Relaxed point defects in BiIn3Te4 (I4/mmm)

Each is one defect in a periodic cell, named by the atoms that it adds and removes. Nearby atoms may have rearranged, and its site needn't be the most stable one. Unless it was free, the lattice is the bulk crystal's, which may come from another functional.

One interstitial H atom (Bi4HIn12Te16), relaxed in r2SCAN+rVV10 with the lattice free:
33
Lattice="-6.2674 6.2674 0.0029 0.0008 -6.2691 -12.7248 0.0007 -25.074 -25.4525" pbc="T T T"
In -0.02 -28.199 -34.968
In -3.159 -25.057 -34.967
In -0.019 -25.058 -31.811
Te -0.02 -25.057 -28.76
Te -3.154 -21.923 -28.644
In -0.02 -21.936 -28.608
In -3.167 -18.789 -28.607
Bi -0.019 -25.058 -25.543
Te -0.02 -21.921 -25.458
Te -3.15 -18.789 -25.457
In -3.153 -15.655 -25.449
Bi -0.019 -18.79 -25.318
Te -3.155 -15.654 -22.269
Te -0.02 -18.789 -22.201
In -0.021 -15.649 -22.242
In -3.147 -12.52 -22.24
Bi -3.156 -15.653 -19.094
Te -0.022 -15.627 -19.065
Te -3.129 -12.519 -19.063
In -0.019 -12.522 -18.715
Te -3.154 -9.386 -15.918
In -0.021 -9.373 -15.882
In -3.142 -6.252 -15.881
Te -0.021 -12.52 -15.825
Te -0.02 -9.39 -12.732
Te -3.156 -6.252 -12.73
In -3.154 -3.119 -12.723
Te -0.02 -6.252 -9.779
Te -3.155 -3.118 -9.542
H -0.024 -6.248 -7.813
Bi -3.156 -3.117 -6.368
Te -0.022 -3.143 -6.338
Te -3.181 0.018 -6.338

One interstitial Ni atom (Bi8In24NiTe32), relaxed in r2SCAN+rVV10 with the lattice free:
65
Lattice="-12.5823 0.0533 0.0106 6.2545 6.2745 12.5829 -0.1267 25.1846 25.187" pbc="T T T"
Te -9.495 3.175 3.151
In -6.326 3.165 3.171
Te -6.342 3.188 6.317
Bi -3.183 3.196 6.313
In -0.039 6.248 6.278
Te -9.475 6.313 6.305
In -9.466 6.331 9.406
Te -0.042 6.304 9.418
Te -6.313 6.326 9.455
In -3.179 6.334 9.455
In -12.602 9.48 9.46
Te -9.47 9.483 9.454
Bi -6.313 6.327 12.587
Bi -0.035 6.299 12.551
Te 3.125 6.294 12.59
Te -0.025 9.445 12.587
In -9.469 9.482 12.579
Te -6.333 9.471 12.601
In -3.165 9.464 12.579
Te -9.485 12.621 12.598
In -6.249 9.566 15.604
Te 3.052 9.49 15.697
Te -6.349 12.565 15.746
In -3.175 12.631 15.725
In -0.089 15.717 15.725
Te -0.043 12.585 15.755
In -9.479 12.667 15.764
In -6.363 15.723 15.761
In -0.07 12.613 18.872
Te 3.08 12.63 18.9
Te -6.342 15.706 18.91
Bi -3.202 15.745 18.886
Bi -9.488 15.805 18.896
Te -0.045 15.763 18.888
Te -3.164 18.884 18.91
In -6.293 18.836 18.956
Te 3.102 15.739 22.035
In -0.063 15.754 21.989
In -3.212 18.89 22.043
Te -0.089 18.912 22.011
In -9.506 18.959 22.018
Te -3.25 22.022 22.046
Te -6.348 18.89 22.06
Bi -0.084 18.905 25.144
Te 3.058 18.887 25.135
Te -6.398 22.066 25.146
Bi -6.376 18.918 25.179
In -3.249 22.036 25.172
Te -0.099 22.038 25.189
In -9.538 22.081 25.187
Te -9.549 25.224 25.2
In -3.351 25.119 28.197
Te 3.037 22.035 28.313
Te -3.235 22.111 28.328
Te -6.35 25.22 28.34
Te -0.042 25.114 28.368
In -9.508 25.233 28.355
Ni -1.697 26.769 29.393
Te -3.175 25.28 31.389
Te -0.208 28.247 31.389
In -6.361 25.237 31.465
Bi 2.992 28.305 31.478
In -0.162 28.323 34.601
In 6.135 28.323 34.631
Te -3.319 28.39 34.645

One interstitial He atom (Bi8HeIn24Te32), relaxed in r2SCAN+rVV10 with the lattice free:
65
Lattice="-12.5749 0.0089 0.0117 6.2798 -6.2798 12.5649 25.1255 0.0064 25.1298" pbc="T T T"
Bi -3.165 -3.117 6.257
Te 3.123 0.004 6.251
In -6.305 -3.125 9.409
Te -3.162 -3.121 9.435
In -0.021 -3.128 9.413
Te 3.123 -3.129 9.405
In 3.113 0.007 9.388
In 3.119 -3.126 12.535
Te 6.26 -3.132 12.544
In 9.41 -3.127 12.544
Bi -0.001 0.011 12.542
Te 3.101 -0.044 12.468
Bi 6.306 -0.023 12.492
Te 3.131 -6.253 12.55
Te -0.018 -3.129 12.552
In -3.167 -6.262 15.689
Te -0.026 -6.257 15.707
In 3.111 -6.256 15.696
Te 6.254 -6.24 15.682
In -0.02 -3.116 15.689
Te 3.129 -3.14 15.669
In 6.27 -3.114 15.69
Te 9.411 -3.128 15.684
Te 6.336 -0.053 15.738
In 15.656 -0.024 15.716
In -0.023 -6.26 18.822
Te 3.125 -6.252 18.838
In 6.262 -6.27 18.819
Bi 3.127 -3.116 18.836
Te 6.264 -3.125 18.831
Bi 9.412 -3.129 18.809
Te 12.559 -3.12 18.816
Te 6.259 -6.265 21.949
In 3.122 -6.258 21.973
Te 12.54 -6.258 21.954
In 6.26 -3.119 21.972
Te 9.416 -3.133 21.954
In 12.556 -3.11 21.953
Te 15.691 -3.12 21.97
Te 12.607 -3.098 25.033
Te 15.695 -6.256 25.109
In 15.689 -3.116 25.1
Te 18.815 -3.127 25.115
In 21.945 -3.096 25.055
Bi 12.551 0.004 25.107
He 10.94 -4.657 26.72
Te 18.803 -6.251 28.247
Te 15.703 -3.126 28.234
In 15.677 -6.267 28.255
In 18.819 -3.108 28.261
In 25.153 -3.087 28.281
Te 21.884 -3.035 28.313
In 12.548 -6.265 31.394
Te 15.687 -6.26 31.396
In 18.833 -6.259 31.383
Te 21.984 -6.259 31.413
Bi 15.679 -3.123 31.401
Te 18.814 -3.121 31.403
Te 25.108 -3.135 31.413
In 15.681 -6.257 34.537
Te 18.828 -6.255 34.514
In 21.971 -6.256 34.543
Te 25.109 -6.26 34.535
Te 21.972 -6.258 37.682
Bi 25.115 -6.266 37.671

One interstitial Cl atom (Bi8ClIn24Te32), relaxed in r2SCAN+rVV10 with the lattice free:
65
Lattice="-12.6244 -0.0246 0.0287 6.2674 -6.2342 12.6419 25.1846 0.1955 25.3277" pbc="T T T"
In -9.495 -0.05 3.174
Te -6.659 -0.073 3.263
In -2.553 -0.609 3.884
Te -6.376 -3.138 6.346
Te -0.086 -3.094 6.333
Bi 3.082 -3.11 6.314
In 6.203 0.033 6.301
Te 3.082 0.026 6.35
Bi -3.24 -3.163 6.518
Te 3.103 -3.16 9.423
Te -3.211 -3.152 9.55
In -0.041 -3.111 9.509
In 6.239 -3.107 9.493
Te -0.034 0.05 9.544
In 3.109 0.015 9.542
Te 6.244 0.049 9.525
In 9.432 0.074 9.653
Bi 6.249 0.049 12.637
Te -0.074 -3.124 12.688
In 3.094 -3.149 12.684
Te 6.267 -3.109 12.665
In 9.41 -3.106 12.706
Te 9.423 0.064 12.716
Bi 12.591 0.076 12.692
Cl 2.531 -5.587 14.831
Te 6.348 -6.212 15.813
In -0.033 -3.115 15.845
Te 9.37 -3.115 15.813
In 6.234 -3.037 15.849
In 9.435 0.07 15.804
Te 3.158 -2.706 15.971
Bi 9.391 -3.082 18.966
Te 6.237 -3.031 19.021
Te 12.548 -3.039 19.002
Bi 15.706 -2.943 19.004
Te 9.41 0.107 18.959
In 12.582 0.122 18.955
Te 3.006 -6.158 19.138
In 6.279 -6.173 19.089
In 9.401 0.089 21.874
Te 9.389 -3.057 22.083
In 12.552 -3.039 22.145
Te 12.568 0.133 22.087
Te 18.864 0.151 22.133
Te 15.706 -2.985 22.184
In 18.853 -3.015 22.154
In 15.719 0.12 22.199
Te 22.026 0.098 24.651
Bi 12.479 0.137 25.216
In 9.379 -2.992 25.254
Te 12.519 -3.004 25.306
In 15.691 -2.992 25.341
Te 18.863 -2.989 25.324
Te 15.682 0.157 25.348
Bi 18.849 0.16 25.265
Te 9.371 -6.133 25.372
Te 21.961 -3.023 28.43
Te 12.511 -6.104 28.509
Te 18.896 -6.085 28.485
In 22.035 -6.077 28.49
In 12.586 -3.046 28.472
Te 15.643 -2.971 28.518
In 18.801 -2.944 28.5
In 25.113 -6.067 31.609
Te 21.975 -6.042 31.672

One interstitial Li atom (Bi8In24LiTe32), relaxed in r2SCAN+rVV10 with the lattice free:
65
Lattice="-12.5648 0.0063 -0.0102 6.2892 6.2892 12.7042 0.0073 25.1495 25.4084" pbc="T T T"
Li -4.647 1.622 1.667
Te -9.455 3.137 3.18
In -0.005 3.125 3.174
Te -3.075 3.194 3.232
In -6.399 3.253 3.328
Te -9.427 6.278 6.337
Te -3.146 6.267 6.349
In -6.285 6.292 6.357
In -9.424 6.288 9.493
Te -6.292 6.283 9.529
In -3.167 6.268 9.509
Te -0.01 6.259 9.479
Te -3.125 9.405 9.529
In -9.31 9.53 12.531
Te -6.249 9.422 12.697
In -3.113 9.402 12.714
Te -0.008 9.389 12.652
Te -3.134 12.541 12.717
Bi 0.007 12.515 12.711
Te -6.28 12.559 15.865
In -3.141 12.572 15.88
Te 0.012 12.607 15.871
In 3.146 12.552 15.878
Te -9.413 15.674 15.884
In -6.267 15.699 15.88
In -6.28 12.559 18.996
Te -6.272 15.702 19.041
Bi -3.133 15.707 18.998
Te 0.011 15.718 19.045
In -12.549 18.862 19.041
Te -3.121 18.851 19.045
Bi 3.149 15.683 19.082
Te -9.412 18.84 19.108
In -6.259 18.844 19.061
In -6.262 15.705 22.197
Te -3.126 15.713 22.174
In 0.028 15.713 22.209
Te -6.268 18.837 22.234
In -3.126 18.868 22.209
Te 0.017 18.857 22.248
Te -9.424 21.987 22.232
In -6.282 21.962 22.213
Te -3.146 22.004 22.233
In 3.155 18.838 22.281
In -0.002 21.994 22.281
Te -3.128 18.88 25.401
Bi 0.015 18.855 25.389
Te -6.285 21.953 25.392
In -3.148 22.016 25.418
Te -0.009 21.995 25.421
In 3.135 21.975 25.411
Te -9.457 25.125 25.392
Bi -0.036 25.136 25.415
In -6.255 22.031 28.565
Te 3.167 22.006 28.575
Te -6.296 25.115 28.588
Te 0.056 25.141 28.575
In -9.379 25.156 28.565
In -3.008 25.019 28.737
Te -6.281 28.288 31.812
Bi -3.142 28.269 31.785
Te 0.006 28.272 31.757
Bi 3.133 28.278 31.786
Bi -0.085 31.326 37.951
Te 3.128 31.41 38.06

One interstitial O atom (Bi8In24OTe32), relaxed in r2SCAN+rVV10 with the lattice free:
65
Lattice="-12.6027 -0.0894 0.0084 6.2507 -6.2624 12.4979 25.1937 0.1673 24.979" pbc="T T T"
Te -6.237 -0.2 3.139
In -9.469 -0.103 3.136
Bi -3.093 -3.097 6.2
In -6.302 -0.075 6.239
Bi -9.417 -3.22 6.269
Te 0.02 -3.152 6.258
Te 3.157 0.009 6.272
Te 6.292 0.031 9.338
In -6.321 -3.216 9.369
Te -3.174 -3.178 9.39
In -0.031 -3.176 9.378
Te 3.115 -3.139 9.399
Te -0.025 -0.028 9.37
In 9.431 0.055 9.37
Te 3.103 -6.241 12.497
In -3.197 -3.201 12.484
Te -0.036 -3.199 12.49
In 3.118 -3.097 12.489
Te 6.252 -3.112 12.479
Bi -0.045 -0.049 12.488
Bi 6.258 0.038 12.483
Te 9.408 0.05 12.481
In 3.044 -6.045 15.626
In -0.078 -3.316 15.623
Te 3.069 -3.061 15.587
In 6.241 -3.132 15.625
Te 9.392 -3.125 15.604
Te 12.408 -0.109 15.636
In 9.29 0.008 15.615
Te 6.255 -6.262 15.65
In 6.255 -6.261 18.75
Bi 9.421 -3.096 18.728
Te 12.567 -3.102 18.75
Bi 15.727 -2.991 18.75
Te 9.415 0.05 18.75
In 12.573 0.056 18.728
In 18.872 0.124 18.72
Te 3.103 -6.246 18.756
Te 6.264 -3.109 18.77
Te 12.576 0.059 21.847
Te 18.888 0.116 21.827
In 9.384 -6.235 21.88
In 6.282 -3.133 21.88
Te 9.431 -3.086 21.923
In 12.569 -3.088 21.861
Te 15.718 -3.062 21.888
In 22.032 0.141 21.852
Te 9.363 -6.226 25.038
Te 12.617 -3.073 24.986
In 15.76 -3.059 24.978
Te 18.894 -3.065 25.03
In 22.053 -2.977 25.03
Bi 12.591 0.074 24.977
Te 15.745 0.076 24.968
Bi 18.896 0.082 24.972
Te 12.395 -6.163 28.126
In 21.743 -6.107 28.116
O 20.995 -4.035 28.099
In 18.923 -3.287 28.116
In 12.812 -3.133 28.115
Te 15.796 -3.108 28.077
Te 22.436 -2.595 28.077
Te 21.975 -6.125 31.192
Te 18.905 -3.055 31.192
In 21.982 -6.157 34.348

One interstitial B atom (BBi8In24Te32), relaxed in r2SCAN+rVV10 with the lattice free:
65
Lattice="-12.589 -0.0744 0.0713 6.2572 6.2532 12.6151 -0.0004 25.0286 25.2214" pbc="T T T"
In 0.06 3.058 3.165
In -6.336 6.194 6.328
Te -9.477 6.1 6.396
In -3.159 6.224 9.325
Te -0.012 6.223 9.441
Te -6.328 6.168 9.548
In 3.131 6.183 9.482
In -6.316 9.334 9.508
In -0.044 9.376 9.462
Te -9.477 9.253 9.569
Bi 0.065 6.223 12.528
Te -3.131 6.272 12.553
Te -0.019 9.384 12.616
In -3.167 9.463 12.567
Te -9.466 12.44 12.648
Bi -0.025 12.53 12.641
Te -6.302 9.309 12.656
In 3.138 9.356 12.685
Te 3.167 9.394 15.805
Te -3.117 9.496 15.78
In 0.072 9.478 15.797
In -9.478 12.437 15.8
Te -6.368 12.423 15.79
Te 0 12.58 15.782
In -3.189 12.655 15.816
Te -9.503 15.546 15.805
In -6.449 15.476 15.813
Te 3.08 12.47 18.877
In 6.233 12.466 18.858
Bi 3.06 15.61 18.907
Te -6.379 15.551 19.007
Te -0.091 15.589 18.969
Te -9.537 18.691 19.015
Bi -3.226 15.439 19.133
In -6.478 18.694 19.073
Te 3.082 15.639 22.053
Te -6.397 18.694 22.15
Te -0.046 18.734 22.074
In 3.069 18.787 22.084
Te -9.475 21.839 22.123
In -6.328 21.837 22.106
In -0.029 21.867 22.057
In -3.227 18.675 22.157
Bi -0.048 18.712 25.228
Te 3.09 18.806 25.22
Te -0.042 21.873 25.239
Te -3.1 24.99 25.225
In -3.186 21.845 25.26
In -9.487 21.89 25.327
Te -6.324 21.868 25.255
In -8.942 25.496 27.947
In 6.17 21.985 28.386
In -3.006 24.976 28.421
Te -6.156 25.076 28.373
Te 2.895 22.139 28.563
Te 0.209 24.837 28.571
B 2.354 24.289 29.173
Te 2.885 24.828 31.347
In 6.138 24.995 31.476
Bi 3.074 28.062 31.529
Te -6.363 28.074 31.58
Bi -3.22 28.083 31.571
Te -0.05 28.08 31.568
Te 3.09 28.107 34.67
Bi -6.269 31.181 37.87

One interstitial C atom (Bi8CIn24Te32), relaxed in r2SCAN+rVV10 with the lattice free:
65
Lattice="-12.5741 0.0947 0.078 6.1594 6.3196 12.564 -0.3504 25.3081 25.284" pbc="T T T"
Te -3.198 3.014 3.188
In -0.043 3.127 3.176
Te -0.067 3.223 6.329
Bi -9.51 3.296 6.275
Bi -3.219 3.322 6.332
Te -6.363 3.313 6.353
In 3.029 6.321 9.464
Te -6.397 6.422 9.515
Te -0.117 6.382 9.475
In -3.254 6.45 9.463
Te -9.572 9.567 9.552
In -6.413 9.555 9.567
Te -3.312 9.577 9.577
Te -3.285 6.432 12.63
Bi -0.155 6.42 12.633
In 2.982 9.43 12.605
In -3.295 9.56 12.6
Te -0.167 9.55 12.63
Te -9.564 12.665 12.64
Te -6.435 9.533 12.68
Bi -6.424 12.689 12.698
Te -9.099 15.364 15.378
Te -3.316 9.581 15.736
In -0.171 9.635 15.769
In 2.967 12.362 15.769
Te -6.389 12.654 15.843
In -3.277 12.723 15.818
Te -0.085 12.829 15.817
Bi -9.869 16.134 18.699
Te 2.922 12.778 18.83
In -0.225 12.762 18.946
Te -6.608 15.917 18.908
Te -3.373 12.747 18.971
In -6.525 12.79 18.961
Bi -3.471 15.899 18.974
Te -0.348 15.89 19.046
In 5.974 15.839 22.027
In -3.417 19.012 22.105
Te -0.267 19.011 22.128
In 2.869 18.997 22.131
Te -6.572 19.076 22.157
In -3.428 22.172 25.078
Te 2.891 19.02 25.244
Te -0.241 22.149 25.204
Bi -6.544 19.115 25.313
In -9.674 22.271 25.325
Bi -0.371 25.288 25.313
Te -6.477 22.251 25.43
Te -3.508 25.22 25.43
In -0.033 22.191 28.411
Te 2.996 22.198 28.394
In 2.695 25.33 28.411
Te -0.499 25.243 28.459
Te -6.779 25.523 28.505
In -6.379 22.436 28.576
In -3.692 25.123 28.576
C -4.198 22.942 29.044
In -0.433 25.384 31.588
Te 2.697 25.362 31.559
In 5.844 25.379 31.561
Te -3.561 25.507 31.688
In -0.406 28.545 34.748
Te 2.751 28.472 34.656
In -6.682 28.576 34.747
Te -3.558 28.571 34.758

One interstitial N atom (Bi8In24NTe32), relaxed in r2SCAN+rVV10 with the lattice free:
65
Lattice="-12.5853 -0.0789 0.0667 6.2642 6.2642 12.4797 0.0221 25.0346 24.9593" pbc="T T T"
In -0.027 3.039 3.134
Bi -3.199 3.068 6.198
In -6.335 6.199 6.298
Te -3.201 6.221 6.279
In -0.061 6.206 6.271
Te -9.473 6.105 6.388
Te -6.326 6.195 9.42
In -3.17 6.245 9.386
Te -0.018 6.249 9.395
In 3.123 6.264 9.403
Te -9.479 9.294 9.378
In -6.339 9.338 9.385
Te -3.161 9.378 9.406
In -0.003 9.39 9.403
Te -3.154 6.263 12.499
Bi -0.011 6.256 12.528
In -9.468 9.305 12.493
Te -6.325 9.313 12.533
In -3.181 9.42 12.526
Te -0.032 9.408 12.5
Te -9.46 12.448 12.533
Bi -6.321 12.452 12.542
Te -3.167 12.621 12.619
Te 3.099 9.366 15.573
In 3.036 12.504 15.614
In -0.053 9.387 15.66
Te -3.218 9.472 15.664
Te -6.439 12.334 15.689
Te -0.128 12.603 15.653
In -12.293 15.56 15.69
Te -9.301 15.555 15.664
In -3.355 12.702 15.78
In -6.071 15.418 15.78
N -3.886 14.887 16.27
Bi -3.347 15.427 18.502
Te -0.08 15.613 18.676
Bi 3.041 15.629 18.733
Te -3.16 18.693 18.676
In -0.026 18.747 18.73
Te -9.45 18.705 18.82
In -6.31 18.702 18.778
Te -6.404 15.564 18.868
Te -6.314 18.711 21.899
In -3.171 18.698 21.865
Te -0.034 18.74 21.865
In 3.117 18.797 21.881
Te -3.131 21.876 21.886
In 0.024 21.89 21.881
In -9.414 21.865 24.853
Bi 6.242 18.815 24.99
Te -6.245 21.883 24.979
In -3.089 21.856 25.006
Te -3.101 25.005 24.98
Bi 0.042 25.015 24.99
Te 0.112 21.87 25.099
Te 3.624 22.397 27.702
Te 0.094 24.909 28.133
Te -6.258 25.022 28.148
In -3.122 24.984 28.14
In -9.455 25.25 28.169
Te -0.024 28.1 31.239
Bi 3.12 28.078 31.213
Te -6.31 28.093 31.299
Te -3.142 28.138 34.321
In 0 28.132 34.345

One interstitial F atom (Bi8FIn24Te32), relaxed in r2SCAN+rVV10 with the lattice free:
65
Lattice="-12.5642 0.0008 0.0117 6.2709 -6.2711 12.5664 25.1052 0.0211 25.1326" pbc="T T T"
Te 0.207 -0.184 3.016
In -9.318 0.001 3.149
Te -6.309 -3.138 6.314
Te -0.026 -3.093 6.272
Bi 3.112 -3.089 6.28
In 6.194 0.005 6.32
Te -3.313 -0.088 6.487
In -0.023 -3.081 9.429
Te 3.12 -3.097 9.422
Te -3.167 -3.138 9.489
In 6.259 -3.129 9.468
Te 6.25 0.007 9.45
In 9.382 0 9.504
Te -3.105 -6.26 12.571
Bi 0.032 -6.232 12.605
Te 3.166 -6.216 12.563
Te -0.035 -3.099 12.578
In 3.105 -3.082 12.55
Te 6.239 -3.143 12.563
In 9.377 -3.132 12.608
Bi 6.255 -0.009 12.605
Te 9.395 0.004 12.614
Te 2.945 -2.923 15.598
Te 9.41 -3.141 15.734
In 12.474 -3.083 15.708
Te 0.005 -6.219 15.768
In 9.394 0.013 15.758
In 3.291 -6.095 15.859
In 6.117 -3.269 15.86
F 4.72 -4.699 17.266
Te 9.387 -6.222 18.838
In 6.11 -6.087 18.757
Bi 3.205 -3.182 18.803
Te 12.612 -3.133 18.846
In 12.57 0.016 18.842
Te 15.72 -0.026 18.846
Bi 9.451 -3.078 18.894
Te 6.382 -2.936 19.053
Te 6.223 -6.201 22.027
In 9.374 -6.226 21.995
In 12.568 -3.117 21.997
Te 15.72 -3.134 21.979
In 15.703 0.018 21.997
Te 9.431 -3.081 22.055
In 18.857 -3.067 22.07
Te 9.393 -6.213 25.144
Bi 18.814 -6.228 25.118
Te 12.553 -3.144 25.137
In 15.697 -3.111 25.132
Bi 12.586 0 25.121
Te 18.854 -3.08 25.18
In 21.989 -3.061 25.174
Te 12.512 -6.254 28.335
Te 18.801 -6.215 28.287
In 21.939 -6.159 28.274
In 12.563 -3.202 28.282
Te 15.705 -3.119 28.273
In 18.844 -3.079 28.324
Te 21.998 -3.096 28.301
Te 15.702 -6.21 31.446
In 25.123 -6.15 31.453
Bi 21.935 -3.135 31.46
Te 18.835 -6.25 34.525
Te 25.121 -6.206 34.583
In 28.257 -6.215 34.601
